Relaxed structures from a DFT study of one Y atom on free-standing monolayer 1H-WS2 with two neighbouring S vacancies in the upper face

They can include metastable forms and reference structures, such as a clean host or a free molecule. Learned potentials proposed many of the starting structures, and made any amorphous part.

A slab (S52W27Y, net moment 1 μB), relaxed in r2SCAN+rVV10:
80
Lattice="14.2655 8.2362 0 -14.2655 8.2362 0 0 0 17" pbc="T T F"
S 0.781 15.112 6.546
S -0.8 1.415 6.551
S 2.384 1.484 6.663
S -2.398 4.13 6.748
S 0.802 4.156 6.736
S -10.264 6.871 6.702
S 11.87 6.868 6.675
S -0.855 12.334 6.705
S 2.418 12.332 6.697
S -5.55 4.135 6.815
S 3.975 4.141 6.839
S -7.137 6.897 6.826
S -3.977 6.888 6.828
S -0.803 6.899 6.799
S 2.387 6.882 6.824
S 8.725 6.886 6.835
S -8.727 9.649 6.832
S -2.397 9.627 6.823
S 0.787 9.618 6.8
S 3.97 9.611 6.822
S 7.145 9.617 6.832
S 10.308 9.638 6.76
S -3.985 12.372 6.822
S 5.572 12.356 6.792
S 7.126 4.141 6.861
S 5.557 6.877 6.858
S -5.564 9.635 6.854
W -11.962 7.848 8.111
W 13.511 7.842 8.096
W 0.768 13.305 8.149
W 0.724 2.242 8.185
W -2.291 2.255 8.239
W -0.799 5.025 8.313
W 10.378 7.816 8.336
W 2.365 10.557 8.345
W -2.345 13.327 8.309
W 3.935 13.293 8.281
W 3.91 2.289 8.371
W -3.956 5.035 8.365
W 2.362 5.034 8.367
W 5.541 5.049 8.423
W -7.139 5.055 8.375
W 8.73 5.063 8.405
W -8.758 7.806 8.359
W -5.558 7.796 8.404
W -2.381 7.796 8.383
W 0.787 7.793 8.372
W 3.959 7.796 8.404
W 7.153 7.802 8.41
W -7.151 10.545 8.419
W 5.552 10.545 8.38
W 8.746 10.542 8.374
W -3.961 10.554 8.399
W -0.791 10.561 8.352
S 2.143 1.266 9.846
S 0.732 4.012 9.84
S -10.48 6.904 9.824
S 2.306 12.477 9.845
S -2.148 15.23 9.848
S -2.322 4.04 9.863
S -5.539 4.134 9.936
S -0.793 6.84 9.916
S -7.178 6.883 9.941
S -3.955 6.859 9.947
S 2.354 6.861 9.946
S 8.795 6.914 9.941
S -8.778 9.611 9.948
S -2.357 9.643 9.941
S 0.788 9.644 9.918
S 10.437 9.631 9.878
S 3.943 9.656 9.938
S -3.905 12.419 9.93
S 5.502 12.402 9.903
S -0.731 12.488 9.857
S 3.917 4.108 9.953
S 7.139 4.143 9.98
S 5.552 6.892 9.973
S -5.549 9.63 9.97
S 7.157 9.645 9.952
Y 0.922 15.095 10.454

A slab (S52W27Y, net moment 1 μB), relaxed in r2SCAN+rVV10:
80
Lattice="14.2655 8.2362 0 -14.2655 8.2362 0 0 0 17" pbc="T T F"
Y -13.455 8.701 6.093
S -0.943 1.437 7.516
S 2.572 1.484 7.511
S 0.769 14.94 7.524
S 0.794 4.145 7.623
S -10.281 6.852 7.625
S 11.897 6.871 7.615
S -5.574 4.127 7.744
S -2.443 4.17 7.656
S 4.01 4.159 7.742
S -7.127 6.873 7.743
S -0.81 6.884 7.723
S 2.388 6.865 7.742
S -8.658 9.63 7.742
S 0.786 9.583 7.744
S 10.229 9.626 7.673
S -0.814 12.284 7.674
S 2.391 12.272 7.656
S 5.557 12.329 7.723
S 7.155 4.131 7.785
S -3.987 6.886 7.757
S 5.566 6.865 7.784
S 8.724 6.868 7.758
S -5.537 9.624 7.784
S -2.391 9.604 7.762
S 3.97 9.578 7.757
S 7.121 9.6 7.762
S -3.954 12.359 7.759
W 0.83 2.142 9.014
W 13.545 7.828 9.048
W -11.997 7.885 9.017
W -2.403 2.289 9.141
W 0.786 13.245 9.142
W -0.827 5.003 9.217
W 10.366 7.813 9.248
W -2.315 13.31 9.25
W 3.919 13.254 9.218
W 3.967 2.291 9.26
W -7.156 5.04 9.301
W -3.979 5.036 9.291
W 2.365 5.004 9.259
W 5.561 5.037 9.342
W 8.75 5.052 9.334
W -8.751 7.783 9.26
W -5.562 7.785 9.333
W -2.384 7.774 9.317
W 0.786 7.756 9.301
W 3.961 7.764 9.333
W 7.152 7.786 9.337
W -7.123 10.534 9.342
W -3.946 10.538 9.338
W -0.791 10.52 9.301
W 2.371 10.509 9.291
W 5.54 10.521 9.317
W 8.714 10.528 9.301
S 2.197 1.27 10.742
S 0.728 3.92 10.686
S -10.508 6.906 10.687
S 12.132 7.008 10.75
S -2.349 4.036 10.789
S -0.795 6.796 10.838
S 10.406 9.622 10.812
S -0.729 12.439 10.812
S 2.323 12.419 10.792
S 5.489 12.386 10.839
S -5.558 4.123 10.865
S 3.921 4.086 10.857
S 7.155 4.131 10.907
S -3.966 6.847 10.882
S 2.352 6.806 10.864
S -7.195 6.871 10.864
S 5.558 6.867 10.904
S 8.805 6.904 10.865
S -8.767 9.59 10.858
S -5.54 9.616 10.904
S -2.358 9.611 10.889
S 0.791 9.598 10.865
S 3.947 9.614 10.882
S 7.144 9.625 10.889
S -3.884 12.412 10.865

A slab (S52W27Y, net moment 1 μB), relaxed in r2SCAN+rVV10:
80
Lattice="14.2655 8.2362 0 -14.2655 8.2362 0 0 0 17" pbc="T T F"
Y 13.513 7.803 5.937
S -0.797 1.419 7.713
S 2.461 1.422 7.725
S 0.83 15.072 7.712
S 0.821 4.134 7.829
S 11.844 6.838 7.786
S -10.277 6.882 7.829
S -5.558 4.12 7.923
S -2.397 4.104 7.865
S 3.987 4.138 7.908
S 7.134 4.12 7.936
S -7.122 6.864 7.922
S -3.965 6.857 7.933
S -0.795 6.86 7.912
S 2.383 6.873 7.922
S 5.542 6.871 7.943
S 8.691 6.862 7.912
S -8.689 9.621 7.908
S -5.544 9.601 7.943
S -2.381 9.596 7.931
S 0.789 9.6 7.923
S 3.955 9.611 7.933
S 7.12 9.613 7.931
S 10.279 9.627 7.853
S -3.978 12.333 7.912
S -0.79 12.324 7.852
S 2.355 12.345 7.865
S 5.543 12.355 7.912
W 0.842 2.189 9.255
W 13.464 7.773 9.254
W -11.951 7.873 9.254
W -2.344 2.198 9.355
W 3.945 2.279 9.431
W -0.79 4.98 9.421
W 2.375 5.016 9.45
W -8.735 7.786 9.45
W 10.331 7.793 9.417
W -2.352 13.287 9.417
W 0.731 13.344 9.355
W 3.917 13.299 9.421
W -7.144 5.037 9.483
W -3.956 5.007 9.473
W 5.548 5.034 9.497
W 8.729 5.04 9.483
W -5.549 7.768 9.502
W -2.373 7.764 9.491
W 0.79 7.768 9.483
W 3.953 7.784 9.502
W 7.136 7.787 9.496
W -7.132 10.525 9.497
W -3.955 10.523 9.496
W -0.791 10.536 9.473
W 2.358 10.543 9.473
W 5.537 10.537 9.491
W 8.728 10.52 9.473
S 0.766 3.955 10.922
S -10.459 6.924 10.921
S 12.054 6.959 10.941
S 2.234 1.291 10.958
S -2.324 3.994 10.97
S -5.544 4.108 11.041
S 3.933 4.087 11.028
S -0.786 6.798 11.023
S 2.36 6.83 11.046
S -7.171 6.866 11.046
S 8.772 6.886 11.027
S -8.76 9.6 11.028
S 0.785 9.619 11.041
S 10.402 9.582 10.995
S -3.917 12.39 11.027
S 5.494 12.394 11.023
S -0.767 12.454 10.995
S 2.295 12.464 10.97
S 7.142 4.124 11.057
S -3.95 6.831 11.054
S 5.547 6.868 11.063
S -5.545 9.607 11.063
S -2.361 9.612 11.052
S 3.94 9.637 11.054
S 7.143 9.623 11.052

A slab (S52W27Y, net moment 1 μB), relaxed in r2SCAN+rVV10:
80
Lattice="14.2655 8.2362 0 -14.2655 8.2362 0 0 0 17" pbc="T T F"
Y -0.736 14.198 6.009
S -0.778 1.347 7.606
S 0.939 15.174 7.559
S 2.46 1.453 7.675
S -10.254 6.909 7.749
S 11.797 6.873 7.672
S -0.835 12.251 7.73
S 2.378 12.344 7.729
S -5.553 4.116 7.847
S -2.388 4.083 7.787
S 0.815 4.124 7.751
S 3.986 4.136 7.845
S -7.119 6.868 7.849
S -0.799 6.851 7.825
S 2.386 6.859 7.84
S 8.683 6.87 7.84
S -8.696 9.63 7.846
S -2.403 9.568 7.839
S 0.794 9.574 7.814
S 3.965 9.604 7.836
S 10.295 9.639 7.779
S -4.017 12.324 7.813
S 5.558 12.359 7.819
S 7.119 4.12 7.868
S -3.969 6.842 7.857
S 5.542 6.869 7.87
S -5.557 9.595 7.871
S 7.13 9.613 7.853
W -0.774 15.95 9.111
W 0.798 2.202 9.189
W -11.943 7.89 9.178
W 0.705 13.355 9.171
W -2.294 2.189 9.272
W -0.787 4.98 9.341
W 10.331 7.806 9.343
W -2.385 13.283 9.299
W 3.921 13.309 9.31
W 3.945 2.289 9.377
W -7.141 5.038 9.405
W -3.949 4.996 9.398
W 2.369 5.012 9.38
W 5.543 5.04 9.433
W 8.721 5.042 9.406
W -8.726 7.792 9.382
W -5.546 7.763 9.43
W -2.376 7.752 9.409
W 0.79 7.761 9.392
W 3.95 7.786 9.419
W 7.131 7.79 9.423
W -7.136 10.527 9.432
W -3.96 10.521 9.408
W -0.793 10.499 9.368
W 2.353 10.545 9.354
W 5.537 10.541 9.4
W 8.737 10.522 9.398
S -10.46 6.918 10.838
S -0.763 12.46 10.845
S 2.257 12.488 10.816
S -2.194 15.19 10.827
S 2.217 1.298 10.887
S -2.311 3.985 10.89
S 0.755 3.962 10.855
S -0.784 6.8 10.941
S 0.791 9.622 10.938
S 10.424 9.593 10.91
S -3.914 12.394 10.935
S 5.48 12.399 10.928
S -5.542 4.106 10.966
S 3.928 4.098 10.968
S 7.142 4.13 10.989
S -3.946 6.821 10.978
S 2.356 6.836 10.964
S -7.166 6.861 10.976
S 5.54 6.881 10.991
S 8.773 6.892 10.952
S -8.758 9.601 10.969
S -5.538 9.607 10.987
S -2.358 9.609 10.964
S 7.139 9.631 10.972
S 3.927 9.653 10.955

A slab (S52W27Y, net moment 1 μB), relaxed in r2SCAN+rVV10:
80
Lattice="14.2655 8.2362 0 -14.2655 8.2362 0 0 0 17" pbc="T T F"
Y -13.402 8.685 6.011
S -0.879 1.39 7.594
S 2.54 1.487 7.628
S 0.757 14.979 7.593
S 0.811 4.152 7.712
S -10.287 6.87 7.711
S -2.398 15.081 7.682
S -5.562 4.117 7.834
S -2.415 4.112 7.767
S 4.011 4.16 7.826
S -7.124 6.867 7.83
S -3.972 6.864 7.846
S -0.802 6.871 7.818
S 2.389 6.873 7.835
S 8.708 6.859 7.837
S -8.665 9.631 7.823
S 0.785 9.592 7.836
S 3.962 9.597 7.847
S 10.261 9.616 7.768
S -3.97 12.342 7.838
S -0.809 12.298 7.768
S 2.359 12.31 7.763
S 5.549 12.341 7.813
S 7.147 4.125 7.866
S 5.558 6.873 7.868
S -5.536 9.61 7.867
S -2.385 9.597 7.852
S 7.125 9.606 7.85
W 0.828 2.192 9.117
W -11.992 7.885 9.107
W -0.805 15.997 9.139
W 0.737 13.305 9.248
W -2.353 2.207 9.25
W -0.798 4.985 9.314
W -8.748 7.788 9.347
W 10.351 7.787 9.335
W -2.345 13.299 9.336
W 3.912 13.282 9.309
W 3.982 2.303 9.356
W -7.15 5.036 9.389
W -3.964 5.012 9.382
W 2.375 5.011 9.354
W 5.56 5.042 9.426
W -5.554 7.771 9.418
W -2.378 7.763 9.407
W 0.788 7.761 9.394
W 3.96 7.778 9.421
W 7.148 7.787 9.421
W -7.122 10.527 9.424
W -3.95 10.527 9.422
W -0.791 10.526 9.395
W 2.362 10.527 9.384
W 5.539 10.531 9.404
W 8.728 10.521 9.391
W -5.527 13.278 9.415
S 2.219 1.292 10.822
S 0.752 3.935 10.802
S -10.505 6.926 10.782
S -2.326 3.996 10.87
S -0.789 6.788 10.93
S -7.19 6.866 10.949
S -8.754 9.588 10.948
S 10.413 9.591 10.904
S -0.754 12.448 10.907
S 5.484 12.396 10.925
S 2.302 12.451 10.873
S -2.182 15.208 10.857
S -5.55 4.114 10.953
S 3.932 4.098 10.952
S -3.957 6.83 10.969
S 2.357 6.819 10.955
S 5.555 6.874 10.989
S 8.788 6.89 10.952
S -5.539 9.604 10.987
S -2.36 9.605 10.975
S 0.79 9.606 10.958
S 3.944 9.631 10.97
S 7.145 9.627 10.973
S -7.116 12.361 10.988
S -3.904 12.396 10.953

A slab (S52W27Y, net moment 1 μB), relaxed in r2SCAN+rVV10:
80
Lattice="14.2655 8.2362 0 -14.2655 8.2362 0 0 0 17" pbc="T T F"
S -0.791 1.375 6.526
S 2.428 1.402 6.487
S 0.793 15.1 6.526
S 0.816 4.118 6.645
S 3.99 4.22 6.598
S -10.292 6.884 6.645
S 11.881 6.86 6.587
S -8.616 9.582 6.598
S -5.532 4.138 6.738
S -2.361 4.131 6.683
S 7.169 4.14 6.674
S -0.769 6.845 6.743
S -7.105 6.86 6.717
S -3.934 6.863 6.742
S 2.389 6.89 6.718
S 5.57 6.905 6.711
S 8.728 6.888 6.688
S -5.501 9.609 6.71
S -2.341 9.597 6.731
S 0.818 9.613 6.738
S 3.976 9.635 6.743
S 7.14 9.647 6.732
S 10.305 9.645 6.652
S -0.761 12.339 6.652
S -3.936 12.352 6.688
S 2.397 12.363 6.683
S 5.543 12.384 6.744
W 4.023 2.322 8.044
W 0.832 2.139 8.062
W 13.541 7.82 8.064
W -11.998 7.887 8.062
W -2.322 2.255 8.165
W 2.404 5.008 8.214
W 5.577 5.043 8.234
W 8.752 5.054 8.244
W -8.726 7.815 8.214
W 10.354 7.806 8.209
W -7.109 10.546 8.233
W -2.329 13.301 8.209
W 0.791 13.334 8.165
W -3.929 5.024 8.294
W -0.759 4.973 8.268
W -7.127 5.053 8.297
W -5.531 7.787 8.289
W -2.347 7.771 8.306
W 0.812 7.774 8.297
W 3.978 7.789 8.29
W 7.161 7.802 8.276
W -3.928 10.538 8.275
W -0.766 10.548 8.28
W 8.751 10.536 8.281
W 2.386 10.558 8.295
W 5.556 10.554 8.307
W 3.927 13.329 8.269
S 12.024 6.943 9.709
S 0.857 3.893 9.756
S -2.308 4.018 9.806
S 3.962 4.055 9.756
S 7.164 4.137 9.8
S -0.758 6.809 9.849
S 2.395 6.818 9.828
S -7.164 6.902 9.827
S 5.577 6.858 9.828
S 8.785 6.888 9.802
S -10.467 7.034 9.757
S -8.769 9.641 9.755
S -5.537 9.637 9.827
S -2.348 9.629 9.85
S 10.415 9.6 9.785
S -3.908 12.401 9.801
S 5.518 12.412 9.849
S -0.744 12.456 9.785
S 2.325 12.465 9.806
S 0.666 0.386 9.859
S -5.526 4.123 9.853
S -3.943 6.859 9.86
S 0.807 9.626 9.853
S 3.968 9.629 9.861
S 7.165 9.625 9.851
Y -11.471 9.838 10.513

A slab (S52W27Y, net moment 1 μB), relaxed in r2SCAN+rVV10:
80
Lattice="14.2655 8.2362 0 -14.2655 8.2362 0 0 0 17" pbc="T T F"
S -1.03 1.264 6.728
S -11.478 9.405 6.69
S 0.799 4.482 6.837
S -2.363 4.218 7.036
S 4.063 4.169 6.996
S -10.172 6.777 6.973
S -8.514 9.607 6.991
S 10.198 9.555 6.999
S -2.392 15.059 7.026
S 0.814 15.085 6.981
S -5.514 4.138 7.111
S 8.72 6.846 7.114
S -7.034 6.86 7.106
S 2.442 6.949 7.121
S 5.582 6.894 7.134
S -0.775 6.972 7.142
S -5.442 9.624 7.148
S 7.127 9.611 7.133
S 2.404 12.342 7.089
S 5.599 12.34 7.126
S -7.059 12.368 7.121
S -0.739 12.35 7.102
S -3.91 6.894 7.156
S -2.32 9.645 7.182
S 0.834 9.643 7.173
S 3.991 9.635 7.161
S -3.903 12.36 7.154
Y 0.961 2.251 8.026
W -11.79 7.753 8.415
W -10.161 10.493 8.426
W -2.416 2.3 8.452
W 13.489 7.858 8.466
W 2.441 5.038 8.568
W -0.769 5.09 8.613
W -8.671 7.784 8.597
W 10.337 7.78 8.617
W 0.837 13.33 8.589
W 3.991 13.293 8.643
W -7.091 5.045 8.681
W -3.926 5.032 8.678
W 5.586 5.03 8.654
W -5.495 7.795 8.71
W -2.335 7.815 8.74
W 0.837 7.801 8.716
W 4.006 7.803 8.717
W 7.167 7.783 8.699
W -7.058 10.525 8.671
W 5.578 10.539 8.716
W 8.737 10.527 8.657
W -3.9 10.552 8.739
W -0.736 10.569 8.737
W 2.415 10.563 8.723
W -5.498 13.282 8.698
W -2.297 13.317 8.674
S 0.798 4.013 10.148
S 3.951 3.988 10.099
S -10.343 6.951 10.123
S -8.747 9.606 10.137
S 10.397 9.613 10.147
W -0.644 2.111 10.238
S -5.513 4.114 10.238
S -2.287 4.066 10.225
S 2.425 6.806 10.231
S -7.13 6.889 10.228
S 8.787 6.886 10.24
S 12.037 6.988 10.154
S -13.34 8.631 10.164
S -7.104 12.357 10.239
S 5.564 12.401 10.244
S -0.693 12.485 10.24
S 2.382 12.48 10.222
S 5.585 6.84 10.257
S -3.927 6.851 10.274
S -0.745 6.854 10.263
S -5.51 9.626 10.277
S -2.318 9.649 10.31
S 0.846 9.633 10.294
S 3.997 9.636 10.289
S 7.184 9.619 10.26
S -3.883 12.417 10.267

A slab (S52W27Y, net moment 1 μB), relaxed in r2SCAN+rVV10:
80
Lattice="14.2655 8.2362 0 -14.2655 8.2362 0 0 0 17" pbc="T T F"
Y 0.904 2.278 5.974
S -0.895 1.369 7.622
S 11.887 6.883 7.748
S -11.762 9.556 7.723
S 0.773 15.109 7.657
S 0.774 4.105 7.791
S -2.432 4.152 7.787
S -10.256 6.842 7.788
S 10.247 9.633 7.8
S -0.773 12.365 7.83
S 2.352 12.35 7.825
S -5.573 4.127 7.87
S 3.982 4.114 7.862
S 7.145 4.125 7.901
S -7.122 6.871 7.883
S -3.977 6.89 7.883
S -0.81 6.883 7.856
S 2.377 6.862 7.874
S 5.548 6.865 7.9
S 8.716 6.871 7.875
S -8.678 9.616 7.88
S -5.537 9.625 7.908
S -2.376 9.631 7.892
S 0.785 9.61 7.882
S 3.952 9.605 7.889
S 7.117 9.604 7.885
S 5.554 12.336 7.866
S -3.954 12.369 7.882
W 0.8 2.048 9.213
W -11.927 7.749 9.241
W 13.495 7.824 9.213
W -2.379 2.268 9.264
W 0.785 13.39 9.323
W -7.145 5.037 9.439
W -3.975 5.032 9.415
W -0.851 5.003 9.367
W 2.374 4.99 9.393
W -8.733 7.776 9.419
W -2.377 7.787 9.443
W 0.782 7.763 9.433
W 10.355 7.813 9.377
W -10.314 10.503 9.401
W 2.36 10.542 9.432
W 5.539 10.523 9.448
W 8.717 10.527 9.425
W -0.781 10.556 9.437
W -2.33 13.33 9.388
W 3.939 13.275 9.382
W 5.542 5.025 9.452
W 8.738 5.054 9.45
W -5.55 7.787 9.461
W 3.949 7.772 9.453
W 7.142 7.784 9.453
W -7.127 10.532 9.464
W -3.947 10.55 9.461
S 0.722 3.897 10.82
S -2.36 4.019 10.921
S -10.424 6.872 10.911
S 12.084 6.997 10.904
S -12.039 9.458 10.911
S 10.41 9.619 10.936
S -0.734 12.48 10.948
S 2.318 12.456 10.938
S -5.547 4.117 10.993
S 3.916 4.078 10.987
S 7.141 4.134 11.019
S -3.954 6.849 11.006
S -0.798 6.808 10.977
S 2.349 6.808 10.989
S -7.163 6.866 11.006
S 5.544 6.861 11.014
S 8.786 6.902 10.986
S -8.755 9.598 10.996
S -5.536 9.623 11.026
S -2.355 9.632 11.012
S 0.787 9.614 10.997
S 3.938 9.621 11.009
S 7.145 9.617 11.011
S -3.902 12.416 10.992
S 5.508 12.374 10.985

A slab (S52W27Y, net moment 1 μB), relaxed in r2SCAN+rVV10:
80
Lattice="14.2655 8.2362 0 -14.2655 8.2362 0 0 0 17" pbc="T T F"
S -0.844 1.953 6.618
S 1.221 14.811 6.556
S -2.831 14.831 6.746
S 10.232 9.699 7.021
S 2.33 1.423 7.087
S -2.46 4.336 7.082
S 0.833 4.285 7.132
S -10.137 6.827 7.072
S 2.54 12.209 7.053
S -0.831 12.326 7.092
S -5.556 4.18 7.198
S 8.58 6.843 7.189
S -0.814 6.982 7.229
S 3.998 9.546 7.242
S 0.781 9.616 7.231
S 7.113 9.587 7.213
S -4.067 12.283 7.237
S 5.632 12.318 7.18
S 3.942 4.092 7.308
S 7.07 4.11 7.317
S 5.505 6.821 7.303
S -7.101 6.909 7.254
S 2.377 6.886 7.285
S -3.989 6.973 7.27
S -5.598 9.645 7.324
S -8.762 9.653 7.282
S -2.399 9.662 7.285
Y 13.464 7.838 7.482
W -11.926 7.671 8.44
W -2.355 2.426 8.456
W 0.604 2.367 8.495
W 0.912 13.275 8.467
W 10.291 7.842 8.551
W -2.394 13.304 8.622
W -0.818 5.096 8.702
W 8.735 10.55 8.709
W 4.005 13.246 8.657
W 3.831 2.218 8.8
W 2.344 5.036 8.825
W -7.123 5.051 8.783
W -3.977 5.101 8.768
W 8.697 5.056 8.816
W -8.734 7.789 8.778
W -2.386 7.84 8.84
W 0.779 7.817 8.824
W 7.111 7.783 8.814
W 2.405 10.507 8.75
W 5.569 10.52 8.785
W -0.768 10.611 8.781
W 5.503 5.015 8.89
W -5.566 7.815 8.866
W 3.954 7.772 8.859
W -7.191 10.536 8.889
W -3.984 10.556 8.866
S 12.165 7.121 9.904
W 0.308 15.241 9.958
S 10.481 9.65 10.119
S 1.783 1.061 10.193
S 0.665 4.013 10.243
S -2.344 4.062 10.214
S -10.453 6.854 10.177
S 2.373 12.424 10.188
S -0.705 12.641 10.235
S -5.528 4.113 10.322
S 8.826 6.954 10.285
S 7.189 9.64 10.337
S 5.531 12.377 10.312
S -3.895 12.466 10.334
S 3.86 4.034 10.404
S 7.128 4.146 10.435
S -7.182 6.862 10.379
S -3.959 6.881 10.398
S -0.805 6.862 10.359
S 2.336 6.861 10.406
S 5.547 6.872 10.426
S -8.849 9.572 10.392
S -5.575 9.642 10.444
S 3.971 9.644 10.369
S -2.334 9.698 10.394
S 0.803 9.683 10.355

A slab (S52W27Y, net moment 1 μB), relaxed in r2SCAN+rVV10:
80
Lattice="14.2655 8.2362 0 -14.2655 8.2362 0 0 0 17" pbc="T T F"
Y 0.815 2.236 6.037
S 0.813 15.089 7.548
S -0.908 1.345 7.646
S 0.813 4.192 7.649
S -11.732 9.579 7.649
S -2.412 4.177 7.723
S 4.037 4.176 7.724
S -10.233 6.847 7.71
S 11.859 6.847 7.71
S -8.626 9.627 7.749
S 10.251 9.627 7.748
S -5.552 4.141 7.825
S -7.108 6.881 7.826
S -3.958 6.897 7.83
S -0.785 6.891 7.799
S 2.411 6.891 7.8
S 5.583 6.896 7.83
S 8.733 6.881 7.825
S -5.51 9.627 7.839
S -2.358 9.625 7.833
S 0.813 9.615 7.819
S 3.983 9.624 7.832
S 7.135 9.627 7.839
S -0.772 12.347 7.751
S 2.397 12.347 7.751
S -7.088 12.377 7.826
S -3.945 12.361 7.822
S 5.571 12.36 7.821
W 0.812 2.027 9.144
W -11.974 7.801 9.138
W -0.665 16.041 9.137
W -2.387 2.326 9.222
W 4.012 2.325 9.223
W 0.813 13.357 9.233
W -0.806 5 9.298
W 2.431 5 9.298
W -8.735 7.815 9.334
W 10.361 7.815 9.333
W -2.323 13.304 9.329
W 3.949 13.304 9.329
W -3.946 5.047 9.366
W 5.571 5.047 9.367
W -7.13 5.056 9.388
W 8.755 5.056 9.388
W -5.536 7.8 9.401
W -2.354 7.787 9.388
W 0.813 7.767 9.366
W 3.98 7.787 9.388
W 7.161 7.8 9.401
W -7.111 10.54 9.379
W -3.932 10.546 9.401
W 5.557 10.546 9.401
W 8.736 10.54 9.379
W -0.761 10.552 9.372
W 2.387 10.552 9.371
S 0.812 3.866 10.727
S -10.452 6.964 10.815
S -2.187 15.202 10.814
S -5.527 4.137 10.943
S -2.315 4.056 10.881
S 3.94 4.057 10.882
S 7.152 4.137 10.943
S -0.761 6.8 10.911
S 2.386 6.8 10.911
S -7.168 6.901 10.935
S 8.794 6.901 10.934
S -13.452 8.656 10.902
S -8.792 9.632 10.887
S 0.813 9.615 10.931
S 10.418 9.632 10.886
S -3.892 12.406 10.936
S 5.518 12.405 10.935
S -0.71 12.467 10.874
S 2.335 12.467 10.874
S -3.938 6.865 10.952
S 5.564 6.865 10.952
S -5.534 9.633 10.963
S -2.334 9.63 10.953
S 3.959 9.63 10.953
S 7.16 9.633 10.962
